Relaxed structures: amorphous Hf77Zr9Si8Al6 oxynitride with 22% N

A learned potential made each cell by melting and quenching, and DFT then relaxed it at 0 K.

A cell of the glass, with its volume free (Al2Hf28N14O50Si3Zr3), relaxed in r2SCAN+rVV10:
100
Lattice="10.6948 0 0 0 10.6948 0 0 0 10.6948" pbc="T T T"
O 6.786 1.547 0.04
O 10.664 6.299 0.239
Hf 2.762 9.452 0.301
N 4.348 2.702 0.368
O 8.495 3.364 0.408
O 1.16 2.931 0.708
Zr 5.281 6.474 0.747
O 8.168 9.493 0.896
Hf 10.282 10.094 0.852
Hf 5.121 0.879 0.952
Hf 6.484 3.494 1.011
Hf 1.759 6.723 1.084
Hf 2.932 3.87 1.283
O 3.628 7.818 1.308
Hf 8.914 5.966 1.361
Hf 9.982 2.656 1.697
N 1.135 8.815 1.805
O 3.547 10.497 1.844
O 4.769 4.867 2.026
O 7.265 4.978 2.09
O 5.935 7.794 2.153
O 10.207 0.66 2.351
O 6.049 10.375 2.364
O 5.812 2.245 2.471
O 1.775 5.35 2.488
N 9.779 4.549 2.618
O 8.857 7.383 2.69
Hf 4.503 9.031 2.999
O 3.269 3.089 3.101
Zr 7.51 8.829 3.082
O 8.433 2.347 3.173
Si 1.351 9.131 3.51
O 0.593 2.611 3.678
O 8.123 10.562 3.863
Zr 8.095 4.264 4.045
Hf 6.3 0.983 4.065
Hf 4.732 4.284 4.078
Hf 0.508 4.679 4.062
O 1.521 10.691 4.144
N 2.853 8.407 4.194
O 4.329 0.632 4.385
Hf 9.686 1.14 4.366
Hf 2.606 1.705 4.394
O 6.436 5.579 4.421
N 0.032 8.854 4.483
O 3.692 5.824 4.646
N 5.851 8.949 4.586
O 6.26 3.057 4.837
O 1.164 6.453 5.007
Si 2.68 6.97 5.117
N 9.337 5.5 5.18
O 3.479 3.205 5.56
Hf 10.059 7.455 5.62
N 9.015 2.739 5.839
Al 7.008 6.432 5.838
O 8.1 7.979 5.886
O 6.956 0.85 6
O 0.664 4.209 6.046
O 1.459 1.592 6.117
N 9.632 10.665 6.135
Hf 4.663 8.749 6.212
Hf 1.013 10.117 6.356
O 3.113 7.345 6.677
Hf 6.957 2.841 6.813
O 5.842 7.224 6.948
O 3.096 10.108 6.889
Hf 7.708 9.889 6.981
Hf 2.143 3.425 7.081
Hf 9.546 4.47 7.093
N 7.229 4.95 7.056
O 0.3 8.31 7.25
Hf 9.749 1.472 7.475
O 5.653 9.931 7.454
O 3.681 4.717 7.806
Hf 4.245 0.574 8.146
N 5.547 2.148 8.101
O 0.619 0.357 8.207
O 0.276 3.065 8.272
O 1.254 5.734 8.252
O 9.162 6.202 8.253
O 8.431 2.945 8.392
O 8.274 0.471 8.483
Hf 6.867 6.396 8.645
N 2.886 2.176 8.66
Hf 3.13 6.425 8.708
O 7.554 8.553 8.729
Hf 0.071 7.161 8.949
Hf 4.543 3.487 9.162
O 4.985 7.074 9.438
Hf 1.15 1.793 9.642
Al 8.249 1.882 9.847
O 1.981 7.913 9.785
O 9.796 8.689 10.011
O 4.267 10.469 10.008
O 6.042 4.752 10.053
Si 8.148 8.468 10.273
O 9.815 1.287 10.539
N 3.088 5.485 10.634
O 1.34 0.058 10.685
N 7.548 6.908 10.664

A cell of the glass, with its volume free (Al2Hf28N14O50Si3Zr3), relaxed in r2SCAN+rVV10:
100
Lattice="10.7784 0 0 0 10.7784 0 0 0 10.7784" pbc="T T T"
O 7.377 7.383 0.039
Hf 0.185 8.921 0.012
O 7.255 4.587 0.135
O 3.744 0.319 0.396
O 9.901 1.836 0.524
O 2.074 2.564 0.771
O 4.889 3.268 0.759
O 10.59 4.429 0.837
O 7.251 1.956 0.882
O 2.244 5.55 1.167
O 5.006 6.059 1.175
O 10.547 7.446 1.215
Hf 8.786 3.46 1.342
Al 5.9 4.587 1.28
Hf 5.827 8.361 1.266
Al 7.142 0.253 1.359
O 0.875 10.304 1.496
Hf 2.847 9.904 1.815
N 3.856 8.114 1.881
Hf 3.635 2.593 2.149
N 8.727 10.488 2.208
Hf 10.312 0.852 2.335
Hf 0.185 5.879 2.317
O 7.225 7.811 2.566
N 5.982 10.166 2.613
O 6.777 4.326 2.724
O 9.08 5.088 2.705
Hf 3.747 6.211 2.916
O 3.104 0.853 3.053
O 9.315 2.574 3.075
O 1.756 6.867 3.326
O 5.35 2.271 3.372
N 3.46 4.155 3.477
Hf 7.548 6.136 3.598
Hf 7.82 9.441 3.68
O 2.1 9.427 3.82
O 0.594 4.565 3.899
O 5.453 6.003 3.979
O 9.734 7.052 4.023
O 0.4 0.851 4.183
Hf 5.452 0.487 4.312
Si 2.069 7.972 4.457
Hf 5.595 3.919 4.552
Hf 9.56 3.872 4.733
O 3.514 7.373 4.927
Hf 2.337 0.484 5.007
O 9.539 9.524 5.033
Hf 2.076 3.968 5.18
N 7.588 4.831 5.209
O 7.455 7.749 5.221
N 7.16 10.699 5.232
Si 10.106 8.013 5.27
O 4.064 10.42 5.384
O 0.933 7.909 5.633
O 0.39 2.946 5.746
O 2.916 2.243 5.88
O 5.696 2.392 6.019
Zr 10.208 1.03 6.138
O 4.259 4.532 6.11
N 8.709 2.506 6.161
O 9.911 5.202 6.527
O 2.043 5.467 6.535
O 1.149 10.557 6.498
Hf 7.964 6.207 6.635
Hf 3.984 6.5 6.683
Hf 7.852 9.29 6.744
O 9.504 7.672 6.758
Zr 7.129 1.386 7.141
O 5.907 6.569 7.292
N 8.928 0.019 7.537
O 6.236 10.15 7.628
Hf 4.22 3.045 7.677
O 2.771 7.717 7.688
Hf 9.423 3.605 7.876
Hf 0.756 6.243 7.888
O 10.654 1.999 8.13
Hf 1.682 9.461 8.071
O 8.047 5.255 8.398
O 7.592 8.104 8.486
N 3.19 10.652 8.526
N 5.382 1.619 8.675
N 8.089 2.373 8.904
N 5.255 4.396 8.901
O 0.101 4.667 8.949
O 2.573 2.934 8.962
O 0.408 7.934 8.954
Hf 5.062 10.448 9.173
Hf 6.423 6.09 9.294
Hf 9.599 0.82 9.378
O 2.27 5.804 9.352
N 0.698 10.668 9.535
Hf 2.302 1.103 9.888
Hf 6.36 2.859 9.939
O 4.966 7.703 9.877
Si 7.708 8.759 9.983
O 9.114 9.566 10.163
Hf 1.501 4.238 10.446
Zr 3.265 7.034 10.683
N 6.582 9.897 10.672
O 2.251 8.726 10.751

A cell of the glass, with its volume free (Al2Hf27N14O50Si3Zr4), relaxed in r2SCAN+rVV10:
100
Lattice="10.6794 0 0 0 10.6794 0 0 0 10.6794" pbc="T T T"
Hf 7.306 8 0.141
O 8.088 0.778 0.309
Hf 6.491 2.001 0.286
Hf 9.986 5.289 0.488
O 5.804 9.278 0.463
Hf 4.115 10.23 0.586
O 6.981 3.851 0.684
O 3.847 6.412 0.679
O 6.316 6.449 0.968
Hf 0.513 2.404 1.051
Hf 9.54 10.075 1.067
O 2.237 1.136 1.246
O 4.812 1.335 1.233
Hf 2.184 7.342 1.193
O 9.546 3.497 1.449
O 4.62 4.177 1.816
N 2.967 9.158 1.829
O 0.592 6.225 1.904
N 8.317 8.604 1.937
O 8.768 5.762 2.154
N 10.438 0.87 2.29
Hf 3.504 2.556 2.411
O 1.717 3.518 2.375
O 7.031 1.993 2.468
Hf 4.945 6.143 2.476
O 0.254 8.894 2.468
Hf 7.883 3.975 2.578
Hf 1.639 10.434 2.738
Hf 9.827 7.298 3.112
N 3.014 6.486 3.231
O 5.656 10.416 3.405
Hf 7.181 8.854 3.616
N 3.1 0.931 3.818
Si 6.711 1.019 3.765
O 6.396 4.944 3.83
Zr 1.891 4.986 3.945
N 5.5 7.576 3.874
Hf 9.67 1.223 4.108
N 8.071 0.037 4.178
N 8.912 3.146 4.25
N 3.384 3.551 4.361
O 10.483 5.445 4.49
N 8.27 7.313 4.503
Al 4.225 10.318 4.463
O 0.685 0.362 4.844
N 6.061 1.949 4.976
Al 6.676 6.489 5.031
O 2.917 9.144 4.978
Hf 3.707 7.3 5.064
O 0.725 3.093 5.238
Si 10.017 3.976 5.154
O 0.003 8.04 5.159
Hf 5.23 3.74 5.258
Hf 2.368 1.9 5.443
O 5.098 5.81 5.83
O 2.306 6.042 5.824
O 4.885 10.472 6.098
Hf 9.487 6.652 6.201
O 6.433 8.103 6.313
Hf 0.784 9.539 6.265
O 9.634 4.533 6.641
O 7.495 5.739 6.623
O 3.906 2.505 6.679
O 2.251 0.319 6.973
Zr 5.981 1.313 7.129
O 6.082 3.477 7.136
O 3.996 7.661 7.283
O 8.79 8.096 7.482
Si 7.315 8.781 7.491
O 7.426 10.409 7.504
O 9.333 2.329 7.659
Hf 5.671 6.412 7.728
O 0.152 6.668 7.712
O 1.797 8.581 7.741
Zr 3.743 9.713 7.652
Hf 7.933 4.007 7.936
O 1.753 4.41 7.897
N 10.406 10.224 7.902
Hf 2.25 6.447 7.988
Hf 3.511 3.4 8.43
O 4.902 0.488 8.566
Hf 0.225 3.3 8.699
N 4.067 5.445 8.735
O 6.514 8.082 8.777
Hf 8.812 0.717 8.944
O 2.048 2.119 8.891
O 7.188 2.094 8.916
Hf 1.256 0.222 9.148
O 6.728 5.301 9.096
Zr 10.365 8.166 9.099
O 9.315 4.429 9.357
O 3.032 9.913 9.616
O 4.804 3.072 9.936
O 1.446 7.002 9.939
O 8.69 9.394 9.874
N 10.498 1.491 9.97
O 9.186 6.975 10.329
O 0.855 4.068 10.519
Hf 5.247 4.974 10.498
O 0.489 9.509 10.561

A cell of the glass, with its volume free (Al2Hf28N14O50Si3Zr3), relaxed in r2SCAN+rVV10:
100
Lattice="10.6538 0 0 0 10.6538 0 0 0 10.6538" pbc="T T T"
O 4.868 0.871 0.376
O 0.321 2.736 0.41
Hf 2.073 4.047 0.446
O 8.751 3.991 0.594
O 6.043 3.239 0.842
Hf 4.192 6.658 0.784
O 10.467 7.086 0.808
Hf 7.119 5.079 0.994
Hf 4.37 9.702 1.111
O 2.311 10.038 1.107
Hf 6.82 1.433 1.176
O 2.629 2.266 1.634
O 7.65 7.038 1.59
O 0.303 0.465 1.847
N 3.271 5.058 1.858
Hf 0.673 8.839 1.858
O 6.376 10.248 2.019
O 0.789 4.589 2.153
O 5.156 7.963 2.198
O 8.527 1.699 2.338
Hf 9.817 3.421 2.278
O 2.587 7.772 2.262
O 9.201 9.21 2.274
Zr 4.478 3.483 2.434
O 6.033 4.957 2.694
Hf 7.148 8.54 2.929
O 5.972 2.029 3.014
Hf 2.192 0.909 3.064
N 3.947 10.497 3.16
Hf 1.896 5.959 3.258
O 0.335 7.271 3.25
Hf 9.563 0.315 3.407
N 8.674 4.658 3.4
O 10.65 2.216 3.83
O 0.941 9.888 3.766
Hf 3.862 8.524 3.938
Hf 5.793 0.423 4.236
Hf 6.923 3.899 4.317
O 7.775 10.212 4.271
Hf 9.591 6.289 4.371
N 2.592 2.397 4.48
N 4.775 3.824 4.5
O 8.016 7.605 4.489
O 5.706 8.943 4.535
O 3.456 6.562 4.555
Al 1.049 3.301 4.816
N 0.81 5.144 4.896
O 7.147 2.174 5.328
O 9.851 0.071 5.481
Si 3.922 2.708 5.527
O 2.918 9.278 5.502
O 10.21 8.018 5.717
N 4.694 1.168 5.841
Hf 0.954 9.423 5.846
O 6.642 5.196 5.86
Zr 4.556 5.434 5.877
Hf 8.406 9.033 6.04
O 9.2 5.764 6.289
O 0.541 3.186 6.548
O 1.602 0.609 6.626
N 3.859 3.77 6.92
Hf 10.45 1.408 6.974
Hf 0.364 5.189 6.992
Hf 6.539 1.75 7.24
Hf 3.499 0.011 7.276
O 7.441 7.627 7.34
O 1.93 6.288 7.427
N 7.235 10.308 7.404
O 4.442 8.917 7.536
Hf 7.722 5.531 7.708
O 9.951 9.671 7.667
O 8.562 1.893 7.764
O 4.844 6.242 7.804
O 1.848 8.988 7.786
O 6.551 3.831 8.258
O 9.389 4.45 8.263
N 4.993 1.119 8.404
Hf 3.215 7.478 8.51
Hf 6.232 8.788 8.481
Al 0.438 8.815 8.824
Hf 4.59 4.382 8.853
O 10.116 7.255 8.937
Hf 8.68 0.021 9.014
N 10.61 1.319 8.99
O 2.753 0.478 9.35
Hf 9.442 2.982 9.599
Si 4.045 1.478 9.707
O 7.799 6.209 9.725
O 3.187 5.704 9.845
N 3.451 3.035 9.926
O 0.684 5.023 9.868
O 1.658 7.726 9.935
N 7.531 9.303 10.013
Si 0.494 6.589 10.06
O 8.065 1.555 10.239
N 4.44 8.329 10.164
O 10.482 9.64 10.317
O 5.538 5.535 10.549
Zr 1.091 0.837 10.63
Hf 8.633 7.759 10.642

A cell of the glass, with its volume free (Al2Hf27N14O48Si3Zr3), relaxed in r2SCAN+rVV10:
97
Lattice="10.6793 0 0 0 10.6793 0 0 0 10.6793" pbc="T T T"
Al 2.963 6.282 0.191
Hf 0.8 9.065 0.26
N 2.674 2.428 0.417
O 4.582 7.169 0.419
O 5.672 9.364 0.359
Al 6.435 0.236 0.519
O 5.019 1.349 0.593
N 2.629 10.314 0.553
O 0.109 0.441 0.775
Zr 9.245 6.993 0.93
O 7.186 6.998 0.958
Hf 4.723 3.336 1.107
O 9.135 9.079 1.073
Hf 1.608 4.069 1.354
O 0.478 7.896 1.808
O 2.379 5.997 1.863
Hf 9.096 0.147 2.047
O 6.385 4.094 2.015
N 10.343 5.297 2.04
O 7.063 0.187 2.118
Hf 5.751 7.952 2.106
Hf 1.708 0.92 2.2
O 8.568 2.316 2.488
O 0.712 2.674 2.585
N 3.471 3.897 2.69
Si 7.2 3.113 3.031
O 4.937 6.351 3.113
Hf 0.912 6.556 3.215
O 3.288 1.08 3.272
O 0.395 10.569 3.305
O 7.369 7.349 3.441
O 5.365 9.345 3.418
O 6.012 2.086 3.54
Hf 9.905 3.794 3.521
Si 3.814 5.271 3.713
O 8.498 10.11 3.834
Hf 6.481 0.101 4.153
N 7.918 4.1 4.207
O 10.439 7.872 4.317
Hf 3.989 2.494 4.481
O 2.563 6.06 4.514
O 0.156 5.193 4.687
Hf 6.542 5.784 4.658
Hf 8.543 8.333 4.76
O 2.623 8.797 4.761
N 4.775 4.47 4.913
Hf 0.87 9.539 5.057
O 10.013 2.759 5.372
O 2.371 2.907 5.544
O 7.724 1.159 5.617
O 4.932 1.077 5.717
O 6.995 9.388 5.769
N 5.193 6.975 5.936
O 7.928 6.857 5.973
Hf 8.143 3.055 6.214
O 1.289 0.304 6.267
Hf 3.302 7.684 6.319
O 9.693 9.431 6.33
N 6.886 4.628 6.516
Hf 1.069 5.637 6.46
Hf 0.874 2.181 6.558
O 1.16 7.803 6.738
Hf 4.929 5.062 7.005
Zr 8.138 10.663 7.22
Hf 6.126 8.235 7.342
N 2.956 5.664 7.389
Hf 5.153 1.275 7.664
N 0.792 4.06 7.689
Hf 7.988 5.839 7.746
O 10.078 6.227 7.659
O 9.624 1.333 7.936
O 7.039 2.026 7.86
O 4.414 3.192 7.947
N 4.177 8.665 7.886
O 8.818 3.944 7.998
Hf 10.238 8.269 8.022
O 8.211 8.369 8.14
O 6.331 10.296 8.068
O 1.77 1.913 8.501
N 6.108 6.365 8.508
Hf 2.578 3.917 8.715
O 0.208 9.847 9.124
O 3.99 0.488 9.175
Hf 10.4 4.833 9.362
Hf 0.214 1.289 9.545
Hf 8.054 2.725 9.574
Zr 3.982 8.967 9.893
O 8.453 5.593 9.959
O 10.376 7.394 9.982
N 10.037 3.014 10.249
O 6.444 3.668 10.236
N 1.624 5.042 10.178
O 2.312 7.838 10.206
O 7.855 0.904 10.402
Hf 6.213 5.732 10.389
O 4.2 4.838 10.547
Si 3.464 0.997 10.645

A cell of the glass, with its volume free (Al2Hf28N14O50Si3Zr3), relaxed in r2SCAN+rVV10:
100
Lattice="10.8343 0 0 0 10.8343 0 0 0 10.8343" pbc="T T T"
Hf 5.719 3.442 0.113
O 5.002 7.764 0.29
O 1.707 3.202 0.424
N 7.87 7.824 0.454
O 7.574 2.895 0.685
Hf 9.789 7.129 0.821
Al 4.507 9.568 0.832
O 3.031 5.641 0.914
O 0.724 10.417 0.935
Zr 1.092 4.972 1.105
Zr 7.786 9.913 1.124
O 5.888 5.107 1.281
O 4.362 3.022 1.456
Hf 6.487 6.936 1.724
O 9.533 5.171 1.756
O 3.101 8.921 2.024
N 0.645 7.11 2.094
Hf 8.688 2.299 2.173
O 9.562 8.921 2.155
O 5.015 10.702 2.225
Hf 1.059 9.131 2.42
O 7.607 0.718 2.549
O 10.551 1.759 2.475
Zr 3.914 1.475 2.614
Hf 4.109 5.019 2.647
O 6.882 8.985 2.827
O 2.126 0.768 3.002
O 1.15 4.474 3.064
N 5.088 6.86 3.127
Si 8.876 5.108 3.295
N 7.788 6.43 3.359
O 8.204 3.629 3.477
Si 0.632 1.066 3.585
O 3.273 3.285 3.791
Hf 3.715 8.144 3.819
O 2.897 6.184 3.896
Hf 8.571 8.407 3.95
O 0.229 10.388 4.029
Hf 0.785 6.385 4.069
Hf 6.362 10.673 4.065
O 5.235 1.559 4.206
O 5.5 4.453 4.162
O 1.736 8.423 4.335
O 9.938 5.302 4.477
Al 1.721 3.654 4.623
O 8.364 10.256 4.742
O 0.759 2.128 4.843
Hf 6.224 6.25 4.84
O 4.801 9.556 4.779
O 10.209 7.784 4.912
Hf 4.646 3.108 5.423
O 1.514 5.106 5.628
O 4.481 7.305 5.726
N 7.276 7.994 5.718
Hf 0.551 9.315 5.978
O 2.653 2.918 6.237
O 6.44 10.768 6.195
O 7.328 5.296 6.278
O 10.32 0.325 6.517
O 4.513 4.861 6.641
Hf 2.896 6.181 6.59
Hf 5.54 8.813 6.667
Hf 8.519 10.25 6.828
Hf 1.093 1.586 6.927
Hf 8.79 6.903 6.877
O 1.621 7.754 6.86
O 1.944 10.562 6.867
N 5.148 2.487 7.311
N 9.902 8.641 7.398
O 10.391 5.818 7.545
Hf 5.872 0.805 8.038
O 7.976 1.033 7.986
O 4.472 10.126 7.95
Hf 6.351 5.167 8.062
O 0.039 2.889 8.194
Hf 3.485 3.513 8.203
O 7.052 9.381 8.153
N 5.212 7.11 8.372
N 2.439 5.553 8.472
N 2.437 1.776 8.7
N 7.928 6.453 8.693
Hf 0.636 7.299 8.689
O 7.767 3.808 8.931
Hf 2.711 10.289 8.936
Hf 9.675 4.634 9.002
O 0.613 0.016 9.317
O 2.383 8.233 9.4
N 4.828 4.544 9.492
Hf 6.664 8.045 9.563
Hf 8.23 1.901 9.777
Hf 3.773 6.458 9.814
O 6.156 1.697 9.86
Hf 0.833 2.046 9.991
O 10.509 8.536 10.227
N 10.779 5.874 10.252
O 9.875 3.01 10.434
Si 10.555 10.158 10.52
N 9.108 0.2 10.712
O 3.525 10.616 10.658
O 6.2 9.866 10.774
